Relaxed structures: P63/mmc Zr3Al3C5(0001) on Fd-3m C(111)

4 cells of Zr3Al3C5(0001) on 7 of C(111), with [1-210] along [2-31]; the film is strained by −0.5% and −0.5% in the plane and +0.4% along its normal. The learned potential PET-MAD placed the film on the substrate, for up to three pairs of terminations. DFT then relaxed up to 6 Å on each side of the interface, with the rest of the substrate held and the rest of the film rigid, and the same atoms of each slab alone.

The interface (12 Al, 118 C, 7 H and 12 Zr atoms), relaxed in r2SCAN+rVV10:
149
Lattice="-1.2582 6.5379 0 -5.0329 -4.3586 0 0 0 43.2" pbc="T T F"
H -5.031 -1.453 7.601
H -2.515 -1.453 7.601
H -3.773 0.726 7.601
H -1.257 0.726 7.601
H -5.031 2.905 7.601
H -2.515 2.905 7.601
H -1.257 5.085 7.601
C -5.032 -1.453 8.702
C -2.516 -1.453 8.702
C -3.774 0.726 8.702
C -1.258 0.726 8.702
C -5.032 2.905 8.702
C -2.516 2.905 8.702
C -1.258 5.085 8.702
C -5.032 -2.906 9.186
C -3.774 -0.727 9.186
C -1.258 -0.727 9.186
C -5.032 1.452 9.186
C -2.516 1.452 9.186
C -3.774 3.632 9.186
C -1.258 3.632 9.186
C -5.033 -2.906 10.728
C -3.775 -0.727 10.728
C -1.258 -0.727 10.728
C -5.033 1.452 10.728
C -2.516 1.452 10.728
C -3.775 3.632 10.728
C -1.258 3.632 10.728
C -3.774 -2.18 11.24
C -5.033 0 11.24
C -2.516 0 11.24
C -3.774 2.179 11.24
C -1.258 2.179 11.24
C -2.516 4.358 11.24
C -1.258 6.537 11.24
C -3.775 -2.179 12.778
C -5.033 0 12.778
C -2.517 0 12.778
C 0 0 12.778
C -3.775 2.179 12.778
C -1.258 2.179 12.778
C -2.517 4.359 12.778
C -5.033 -1.453 13.291
C -2.517 -1.453 13.291
C -3.775 0.726 13.291
C -1.258 0.726 13.291
C -5.033 2.906 13.291
C -2.517 2.906 13.291
C -1.258 5.085 13.291
C -5.033 -1.453 14.832
C -2.517 -1.453 14.832
C -3.775 0.726 14.832
C -1.258 0.726 14.832
C -5.033 2.906 14.832
C -2.517 2.906 14.832
C -1.258 5.085 14.832
C -5.033 -2.906 15.346
C -3.775 -0.726 15.346
C -1.258 -0.726 15.346
C -5.033 1.453 15.346
C -2.517 1.453 15.346
C -3.775 3.632 15.346
C -1.258 3.632 15.346
C -5.033 -2.906 16.887
C -3.775 -0.726 16.887
C -1.258 -0.726 16.887
C -5.033 1.453 16.887
C -2.517 1.453 16.887
C -3.775 3.632 16.887
C -1.258 3.632 16.887
C -3.775 -2.179 17.401
C -5.033 0 17.401
C -2.517 0 17.401
C 0 0 17.401
C -3.775 2.179 17.401
C -1.258 2.179 17.401
C -2.517 4.359 17.401
C -3.774 -2.18 18.947
C -2.514 0.001 18.946
C -2.515 4.358 18.946
C -5.032 -0.006 18.952
C -0.003 0.002 18.951
C -3.772 2.18 18.952
C -1.26 2.18 18.958
C -2.515 -1.453 19.43
C -3.776 0.725 19.435
C -5.032 2.903 19.436
C -1.256 5.087 19.435
C -5.029 -1.465 19.468
C -1.266 0.728 19.469
C -2.512 2.914 19.469
C -2.516 -1.454 20.977
C -5.014 -1.47 21.052
C -3.774 0.72 21.05
C -1.281 0.72 21.05
C -5.027 2.907 21.052
C -2.511 2.925 21.053
C -1.263 5.087 21.051
C -5.033 1.451 21.317
C -5.046 -2.935 21.536
C -3.756 -0.737 21.505
C -1.276 -0.736 21.507
C -2.534 1.477 21.54
C -1.226 3.633 21.536
C -3.773 3.651 21.502
Al -2.512 -1.451 23.221
Al -5.084 -3.57 23.463
Al -5.692 -0.445 23.464
Al -3.057 1.819 23.466
C -5.031 1.448 24.119
C -4.408 -1.824 24.41
C -1.884 0.366 24.413
C -2.508 3.622 24.411
Zr -3.743 -0.022 25.718
Zr -4.406 3.29 25.715
Zr -1.913 5.42 25.718
Zr -1.255 2.171 25.777
C -5.021 -3.644 27.091
C -2.514 -1.46 27.067
C -5.66 -0.36 27.089
C -3.153 1.803 27.09
Zr -4.402 -1.825 28.435
Zr -1.886 0.354 28.435
Zr -5.03 1.445 28.405
Zr -2.514 3.625 28.435
C -3.773 -0.009 29.843
C -1.256 2.17 29.843
C -4.402 3.26 29.843
C -1.886 5.439 29.843
Zr -5.032 -3.641 31.101
Zr -2.515 -1.461 31.101
Zr -5.661 -0.372 31.101
Zr -3.144 1.808 31.101
C -4.402 -1.824 32.528
C -1.886 0.355 32.528
C -5.031 1.445 32.528
C -2.515 3.624 32.528
Al -3.773 -0.008 33.412
Al -1.256 2.172 33.412
Al -4.402 3.261 33.412
Al -1.886 5.441 33.412
C -3.774 -0.015 35.378
C -1.258 2.165 35.378
C -4.403 3.254 35.378
C -1.887 5.434 35.378
Al -4.403 -1.831 35.586
Al -1.887 0.349 35.586
Al -5.032 1.438 35.586
Al -2.516 3.618 35.586

The slab of Fd-3m C(111) alone (98 C and 7 H atoms), relaxed in r2SCAN+rVV10:
105
Lattice="-1.2582 6.5379 0 -5.0329 -4.3586 0 0 0 28" pbc="T T F"
H -5.031 -1.453 7.023
H -2.515 -1.453 7.023
H -3.773 0.726 7.023
H -1.257 0.726 7.023
H -5.031 2.905 7.023
H -2.515 2.905 7.023
H -1.257 5.085 7.023
C -5.032 -1.453 8.123
C -2.516 -1.453 8.123
C -3.774 0.726 8.123
C -1.258 0.726 8.123
C -5.032 2.905 8.123
C -2.516 2.905 8.123
C -1.258 5.085 8.123
C -5.032 -2.906 8.607
C -3.774 -0.727 8.607
C -1.258 -0.727 8.607
C -5.032 1.452 8.607
C -2.516 1.452 8.607
C -3.774 3.632 8.607
C -1.258 3.632 8.607
C -5.033 -2.906 10.149
C -3.775 -0.727 10.149
C -1.258 -0.727 10.149
C -5.033 1.452 10.149
C -2.516 1.452 10.149
C -3.775 3.632 10.149
C -1.258 3.632 10.149
C -3.774 -2.18 10.661
C -5.033 0 10.661
C -2.516 0 10.661
C -3.774 2.179 10.661
C -1.258 2.179 10.661
C -2.516 4.358 10.661
C -1.258 6.537 10.661
C -3.775 -2.179 12.199
C -5.033 0 12.199
C -2.517 0 12.199
C 0 0 12.199
C -3.775 2.179 12.199
C -1.258 2.179 12.199
C -2.517 4.359 12.199
C -5.033 -1.453 12.713
C -2.517 -1.453 12.713
C -3.775 0.726 12.713
C -1.258 0.726 12.713
C -5.033 2.906 12.713
C -2.517 2.906 12.713
C -1.258 5.085 12.713
C -5.033 -1.453 14.254
C -2.517 -1.453 14.254
C -3.775 0.726 14.254
C -1.258 0.726 14.254
C -5.033 2.906 14.254
C -2.517 2.906 14.254
C -1.258 5.085 14.254
C -5.033 -2.906 14.767
C -3.775 -0.726 14.767
C -1.258 -0.726 14.767
C -5.033 1.453 14.767
C -2.517 1.453 14.767
C -3.775 3.632 14.767
C -1.258 3.632 14.767
C -5.033 -2.906 16.308
C -3.775 -0.726 16.308
C -1.258 -0.726 16.308
C -5.033 1.453 16.308
C -2.517 1.453 16.308
C -3.775 3.632 16.308
C -1.258 3.632 16.308
C -3.775 -2.179 16.822
C -5.033 0 16.822
C -2.517 0 16.822
C 0 0 16.822
C -3.775 2.179 16.822
C -1.258 2.179 16.822
C -2.517 4.359 16.822
C -3.774 -2.182 18.378
C -5.034 0.001 18.378
C -2.519 -0.001 18.379
C -0.004 0.001 18.379
C -3.775 2.181 18.379
C -1.255 2.18 18.378
C -2.517 4.357 18.379
C -5.03 -1.452 18.86
C -2.517 -1.454 18.862
C -3.776 0.728 18.862
C -1.262 0.727 18.862
C -5.035 2.904 18.86
C -2.515 2.903 18.861
C -1.26 5.086 18.861
C -5.022 -1.445 20.548
C -2.508 -1.445 20.55
C -1.248 0.732 20.548
C -2.507 2.912 20.548
C -1.247 5.092 20.55
C -3.765 0.735 20.552
C -5.023 2.915 20.551
C -5.024 -2.898 20.816
C -3.765 -0.718 20.818
C -1.248 -0.721 20.816
C -5.023 1.462 20.818
C -2.506 1.459 20.817
C -3.764 3.64 20.818
C -1.248 3.639 20.816

The strained slab of P63/mmc Zr3Al3C5(0001) alone (12 Al, 20 C and 12 Zr atoms), relaxed in r2SCAN+rVV10:
44
Lattice="-1.2582 6.5379 0 -5.0329 -4.3586 0 0 0 25.6" pbc="T T F"
Al -5.03 -3.636 6.788
Al -2.513 -1.456 6.788
Al -5.659 -0.366 6.788
Al -3.143 1.813 6.788
C -4.401 -1.819 7.325
C -1.884 0.36 7.325
C -5.03 1.45 7.325
C -2.513 3.629 7.326
Zr -3.772 -0.005 9.038
Zr -1.256 2.174 9.038
Zr -4.402 3.264 9.039
Zr -1.885 5.443 9.038
C -5.03 -3.637 10.257
C -2.514 -1.457 10.257
C -5.66 -0.368 10.257
C -3.143 1.811 10.257
Zr -4.402 -1.821 11.659
Zr -1.885 0.359 11.659
Zr -5.031 1.448 11.659
Zr -2.514 3.628 11.659
C -3.773 -0.005 13.049
C -1.256 2.174 13.049
C -4.402 3.264 13.049
C -1.885 5.443 13.049
Zr -5.031 -3.637 14.307
Zr -2.515 -1.458 14.307
Zr -5.66 -0.368 14.307
Zr -3.144 1.811 14.307
C -4.402 -1.82 15.734
C -1.885 0.359 15.734
C -5.031 1.449 15.734
C -2.514 3.628 15.734
Al -3.773 -0.004 16.618
Al -1.256 2.176 16.618
Al -4.402 3.265 16.618
Al -1.885 5.445 16.618
C -3.774 -0.011 18.584
C -1.258 2.168 18.584
C -4.403 3.258 18.584
C -1.887 5.437 18.584
Al -4.403 -1.827 18.792
Al -1.887 0.353 18.792
Al -5.032 1.442 18.792
Al -2.516 3.622 18.792
